Crystal record: LiCu3ZrTe4 (P-43m)

This crystal was modelled from LiCu3TiTe4 (P-43m; itself a constructed crystal) by replacing Ti by Zr.

How was it computed?
Structure relaxed by HSE06 in the program VASP. Relaxed separately: r2SCAN (VASP), the machine-learned potential PET-OMat-S and LAK (VASP).

Computing times, on virtual CPUs of a shared Intel Xeon server
Method | k-points | One run
HSE06 (VASP) | 2×2×2 | 6.4 min on 2 CPUs
r2SCAN (VASP) | 4×4×4 | 5.5 min on 1 CPU
LAK (VASP) | 4×4×4 | 4.9 min on 2 CPUs
r2SCAN-L (VASP) | 4×4×4 | 28 min on 1 CPU
HSE03 (VASP) | 2×2×2 | 3.5 min on 2 CPUs
PET-OMat-S | n/a | under 1 s on 1 CPU
One run is the wall time to compute the 9-atom cell from scratch, at fixed geometry with those k-points, plus any analysis of its bands, orbitals and charges, which differs between methods. Semilocal runs correct the energies, forces and stresses of HSE06 (VASP) for a coarse k-mesh, and a single run's time leaves them out.

Spin-orbit coupling is left out of the properties listed below, though the crystal holds Te. Optical values are for the mean permittivity over polarisations, from direct transitions, broadened by 0.1 eV or more, and lack excitons, local fields and phonons. They have a k-mesh of their own (6×6×6), which can leave them a few per cent off. For HSE06 they come from its own bands, often on a coarser mesh. The onset of absorption is not the band gap. In tests on known crystals, it was typically 23% too low in PBEsol and 8% too low in r2SCAN, but 9% too high with the hybrid HSE06. In tests on transparent crystals, the index at 589 nm was typically 11% too high in PBEsol and 6% too high in r2SCAN, and 3 or 4% off with the hybrid HSE06. In tests on known crystals, the index and extinction at 193 nm were typically 0.1 off, and at times 0.6. A method whose gap is too narrow can find absorption in a crystal that is really transparent at that wavelength. The HSE06 k-mesh is coarse, which can put its gap about 0.1 eV off.

What does the calculation predict?
Property | HSE06 | r2SCAN | PET-OMat-S | LAK
Band gap (eV) | 2.17 | 1.59 | n/a | 1.61
Formation energy (eV/atom) | −0.667 | −0.587 | −0.495 | −0.595
Volume per atom (Å³) | 26.51 | 26.19 | 26.47 | 27.73
Onset of strong absorption (10 per μm), in eV | 2.87 | 2.21 | n/a | 2.21
Reflectance at 589 nm (%) | 24.9 | 34.6 | n/a | 34.2
Refractive index at 589 nm | 2.99 | 3.84 | n/a | 3.81
Extinction coefficient at 193 nm | 1.67 | 1.52 | n/a | 1.76
Bulk modulus (GPa) | n/a | n/a | 37 | n/a
Harmonic-mean electron mass (m_e) | n/a | 0.948 | n/a | n/a
Harmonic-mean hole mass (m_e) | n/a | 0.47 | n/a | n/a

In HSE06 the gap is indirect; the valence edge is mainly Te p and Cu d.

What is known of its stability?
At 0 K, PBEsol in the program VASP finds no imaginary vibration at the zone centre.

Where are the atoms?
The crystal is cubic (P-43m). Its primitive cell in POSCAR format:
LiCu3ZrTe4
1.0
0 4.3859 -4.3859
0 4.3859 4.3859
6.2026 0 0
Li Zr Cu Te
1 1 3 4
Direct
0 0 0
0.5 0.5 0.5
0 0.5 0.5
0.5 0 0.5
0.5 0.5 0
0.249 0.249 0.249
0.249 0.751 0.751
0.751 0.751 0.249
0.751 0.249 0.751

Li has 4 Te at 2.68 Å.